Relaxed surfaces of BaMgF4 (Cmc21)

Miller indices refer to the conventional cell with roughly a = 4.1 Å, b = 14.5 Å, c = 5.8 Å. A slab's termination, or an adsorbate's site, needn't be the most stable one. Unless it was free, the lattice is the bulk crystal's, which may come from another functional.

A (010) slab (4 Ba, 16 F and 4 Mg atoms), relaxed in r2SCAN:
24
Lattice="4.1247 0 0 0 5.8184 0 0 0 28.7186" pbc="T T F"
F 0 1.619 7.994
F 0 4.531 8.375
Ba 2.062 0.201 8.84
Mg 0 2.925 9.427
F 2.062 2.878 9.597
F 0 1.199 10.522
F 0 4.049 11.065
F 2.062 5.763 11.879
Mg 0 5.798 12.037
Ba 2.062 3.057 12.85
F 0 1.487 13.247
F 0 4.604 13.577
F 2.062 1.695 15.142
F 2.062 4.396 15.472
Ba 0 0.148 15.869
Mg 2.062 2.889 16.681
F 0 2.854 16.84
F 2.062 1.14 17.654
F 2.062 4.109 18.197
F 0 5.788 19.122
Mg 2.062 0.015 19.291
Ba 0 3.11 19.879
F 2.062 1.622 20.343
F 2.062 4.528 20.725

A (001) slab (8 Ba, 32 F and 8 Mg atoms), relaxed in r2SCAN with the first 18 atoms held:
48
Lattice="7.5275 0 0 2.2601 7.9337 0 0 0 27.4367" pbc="T T F"
F 2.23 3.654 12.128
F 3.36 7.62 12.128
Mg 1.761 1.643 12.179
Mg 2.891 5.61 12.179
Ba 5.467 0.587 12.392
Ba 6.597 4.554 12.392
F 7.749 2.081 13.285
F 8.879 6.048 13.285
F 2.889 1.321 13.718
F 4.019 5.288 13.718
F 5.362 2.761 13.942
F 6.492 6.728 13.942
F 6.427 0.313 15.037
F 7.558 4.28 15.037
Mg 6.897 2.324 15.088
Mg 8.027 6.291 15.088
Ba 3.191 3.38 15.301
Ba 4.321 7.347 15.301
F 6.521 6.77 8.172
F 2.334 5.947 8.295
F 5.024 2.834 8.426
F 7.632 4.101 9.205
Mg 8.092 6.408 9.2
F 6.4 0.408 9.442
Mg 6.611 2.382 9.371
Ba 2.815 3.597 9.407
Ba 4.462 7.278 9.443
F 0.882 1.862 10.313
F 1.707 5.83 10.709
F 6.749 6.622 10.819
F 4.319 5.165 10.945
F 3.267 1.259 10.994
F 5.77 2.678 11.047
F 2.075 5.803 16.156
F 0.86 1.994 16.296
F 5.687 2.642 16.606
F 6.908 6.614 16.643
F 3.235 1.212 16.813
F 4.473 5.15 17.409
Ba 7.011 4.378 17.905
F 3.312 7.601 17.918
F 2.13 3.757 17.995
Mg 2.737 5.708 17.989
Ba 5.374 0.628 18.228
Mg 1.765 1.58 18.152
F 7.539 2.067 18.942
F 8.654 6.173 18.927
F 3.19 1.236 19.4

A (110) slab (6 Ba, 24 F and 6 Mg atoms), relaxed in r2SCAN:
36
Lattice="5.8184 0 0 0 7.5275 0 0 0 27.0739" pbc="T T F"
F 5.674 2.552 8.063
Ba 3.214 3.401 8.313
F 1.781 5.461 8.726
F 4.351 5.717 8.858
Mg 2.91 6.86 9.417
F 3.999 0.922 9.532
F 1.281 0.371 9.577
Mg 0.01 1.806 9.864
F 1.54 3.013 10.245
F 4.612 3.29 10.448
Ba 0.198 5.472 10.874
F 2.902 6.411 11.303
F 5.702 1.101 11.835
Ba 3.059 2.031 12.162
F 1.733 4.23 12.772
F 4.437 4.674 12.867
Mg 2.879 5.756 13.241
F 1.07 6.623 13.383
F 3.98 7.302 13.69
Mg 5.788 0.641 13.833
F 1.528 1.724 14.207
F 4.642 2.167 14.302
Ba 0.15 4.366 14.912
F 2.793 5.296 15.239
F 5.811 7.514 15.77
Ba 3.107 0.925 16.2
F 1.702 3.108 16.626
F 4.449 3.384 16.829
Mg 2.919 4.591 17.21
F 1.09 5.476 17.542
F 4.19 6.027 17.497
Mg 0.001 7.065 17.657
F 1.441 0.68 18.216
F 4.69 0.936 18.348
Ba 0.304 2.996 18.761
F 2.764 3.845 19.011

A (111) slab (8 Ba, 32 F and 8 Mg atoms), relaxed in r2SCAN with the first 20 atoms held:
48
Lattice="7.1321 0 0 1.1927 7.4324 0 0 0 28.2637" pbc="T T F"
Mg 5.931 0.831 11.747
F 1.43 4.056 11.816
F 8.026 6.56 12.008
Ba 2.539 1.679 12.07
Ba 6.105 4.557 12.739
Mg 2.365 5.461 12.823
F 7.187 1.773 12.88
F 4.696 0.36 13.334
F 3.621 4.116 13.424
F 3.268 6.876 13.808
F 1.13 5.184 14.455
F 2.61 1.775 14.74
Mg 3.545 0.07 15.024
F 6.176 3.295 15.093
Ba 0.153 0.918 15.348
F 5.641 5.798 15.285
Ba 3.719 3.796 16.017
Mg 7.112 4.7 16.1
F 4.801 1.011 16.157
F 3.504 7.031 16.612
F 7.26 2.6 7.663
F 6.478 6.86 8.293
F 3.903 4.836 8.429
F 2.263 0.021 8.602
Mg 1.185 1.527 8.713
Ba 4.957 2.499 8.819
Ba 1.451 5.403 9.449
Mg 4.933 6.23 9.371
F 2.395 2.718 9.465
F 6.11 4.73 9.98
F 7.11 1.061 10.081
F 4.403 0.211 10.585
F 3.494 5.936 11.035
F 5.021 2.541 11.352
F 1.243 3.326 16.651
F 8.058 6.167 16.88
F 5.964 4.319 17.65
F 7.234 1.035 17.976
Mg 2.325 6.749 18.325
F 3.308 5.037 18.407
F 3.741 2.61 18.477
Ba 4.841 0.163 18.939
Ba 1.186 3.067 19.234
Mg 4.852 4.039 19.225
F 2.241 0.497 19.404
F 1.009 5.94 19.494
F 5.898 2.624 20.013
F 5.317 5.521 20.228

A (112) slab (10 Ba, 40 F and 10 Mg atoms), relaxed in r2SCAN with the first 23 atoms held:
60
Lattice="7.5275 0 0 -2.2601 9.8386 0 0 0 27.5337" pbc="T T F"
Mg 0.63 1.88 11.847
F 6.618 0.872 12.48
F 3.508 5.08 12.495
Ba 4.337 2.606 12.643
F -1.351 5.949 12.596
F 4.167 7.902 12.592
F 1.971 9.774 12.607
F -0.03 3.488 12.963
F 1.759 1.229 13.279
Ba -0.2 8.471 13.338
F 1.036 6.11 13.527
Mg 3.507 9.449 13.79
Mg -0.5 5.079 14.193
F 5.488 4.071 14.826
F 2.378 8.279 14.841
F 5.297 1.262 14.938
F 5.046 9.148 14.942
F 3.101 3.134 14.953
Ba 3.207 5.804 14.989
F -1.16 6.687 15.308
F 0.629 4.428 15.625
Ba 0.93 1.832 15.684
F -0.094 9.308 15.873
F -0.294 2.521 7.817
F 4.538 3.591 7.752
F -1.596 8.047 7.862
Ba 4.231 6.065 8.081
Ba 2.163 2.278 8.573
F 2 4.842 8.568
F 0.828 9.624 8.668
Mg 5.912 3.106 9.047
Mg -0.657 8.647 9.444
F 4.724 1.879 9.921
F 5.447 4.855 9.991
F 0.922 0.426 10.346
F 3.136 6.636 10.281
F 5.472 7.6 10.313
F -0.261 2.903 10.399
Ba 3.069 9.246 10.415
F 0.628 7.882 10.689
F 2.21 2.843 11.086
Ba 1.004 5.243 11.121
Mg 4.645 6.317 11.549
Mg 4.59 2.774 16.233
Mg -1.572 8.235 16.657
F 3.362 1.571 17.061
F 4.045 4.431 17.119
F 6.229 2.463 17.229
F 2.082 6.31 17.164
F 4.343 7.359 17.229
Ba 1.889 8.954 17.539
F 0.138 0.108 17.554
F -0.314 7.674 17.984
Mg 3.757 5.848 18.415
Ba 0.182 5.142 18.559
Mg 6.829 1.365 18.721
F 0.518 2.654 19.192
F 5.407 0.392 19.32
F 5.384 5.575 19.283
F 2.36 5.882 19.659

A (131) slab (8 Ba, 32 F and 8 Mg atoms), relaxed in r2SCAN with the first 19 atoms held:
48
Lattice="7.1321 0 0 3.5782 8.8253 0 0 0 26.8719" pbc="T T F"
Ba 8.49 5.076 11.595
F 3.28 7.207 11.659
Mg 5.931 0.061 12.05
Mg 4.75 5.885 12.008
F 6.006 4.412 12.067
F 4.996 1.75 12.419
Ba 2.539 0.728 12.665
F 1.43 3.03 13.311
F 8.275 7.859 13.349
F 3.516 5.021 13.421
F 5.653 6.832 13.448
F 7.187 0.514 13.451
Ba 6.105 3.152 14.355
F 8.026 5.283 14.419
F 3.621 2.488 14.827
Mg 2.365 3.96 14.768
Mg 7.124 6.962 14.81
F 6.189 8.65 15.179
Ba 3.732 7.629 15.425
F 8.13 8.376 7.867
F 6.755 1.387 8.263
F 1.937 0.04 8.723
Ba 3.164 7.631 8.886
Mg 1.15 1.734 9.347
Mg 7.04 7.819 9.315
F 8.183 6.264 9.36
F 7.634 3.488 9.702
Ba 5.178 2.783 10.013
F 2.729 2.107 10.33
F 3.881 5.032 10.374
F 8.247 8.745 10.55
F 5.881 7.03 10.685
F 7.246 0.881 10.774
F 5.874 5.809 15.889
F 8.217 3.191 16.028
F 3.227 5.041 16.158
F 8.38 7.377 16.217
F 6.55 1.068 16.469
F 5.323 3.176 16.869
Ba 3.588 1.19 17.401
Mg 7.14 2.644 17.52
Mg 4.946 5.012 17.491
F 4.277 6.822 17.843
F 6.82 4.482 18.296
F 1.397 1.875 18.474
Ba 8.939 6.016 18.46
F 3.702 4.276 18.748
F 8.092 8.311 18.909
